Relaxed crystal structures

Ca3Bi2O (Cmcm), relaxed in r2SCAN+rVV10:
{"group": "Cmcm", "cell": {"a": 3.694, "b": 24.343, "c": 7.025}, "sites": [["Ca", "4c", 0, 0.2033, 0.25], ["Ca", "8f", 0, 0.4039, 0.5041], ["Bi", "4c", 0, 0.0016, 0.25], ["Bi", "4c", 0, 0.818, 0.25], ["O", "4c", 0, 0.6498, 0.25]]}

Ca3Bi2O (Pbam), relaxed in r2SCAN+rVV10:
{"group": "Pbam", "cell": {"a": 11.476, "b": 12.186, "c": 4.535}, "sites": [["Ca", "4h", 0.3249, 0.0312, 0.5], ["Ca", "4h", 0.0394, 0.167, 0.5], ["Ca", "4g", 0.2559, 0.2335, 0], ["Bi", "4g", 0.1261, 0.9664, 0], ["Bi", "4g", 0.513, 0.127, 0], ["O", "4h", 0.2293, 0.1886, 0.5]]}

Mg2AsN3 (Cmc21), relaxed in r2SCAN+rVV10:
{"group": "Cmc2_1", "cell": {"a": 9.918, "b": 5.737, "c": 5.02}, "sites": [["Mg", "8b", 0.1662, 0.163, 0], ["As", "4a", 0, 0.3333, 0.5014], ["N", "4a", 0, 0.3673, 0.8689], ["N", "8b", 0.1495, 0.1883, 0.4146]]}

AlN (P63mc), no spin, relaxed in r2SCAN+rVV10:
{"group": "P6_3mc", "cell": {"a": 3.104, "c": 4.973}, "sites": [["Al", "2b", "1/3", "2/3", 0], ["N", "2b", "1/3", "2/3", 0.3817]]}
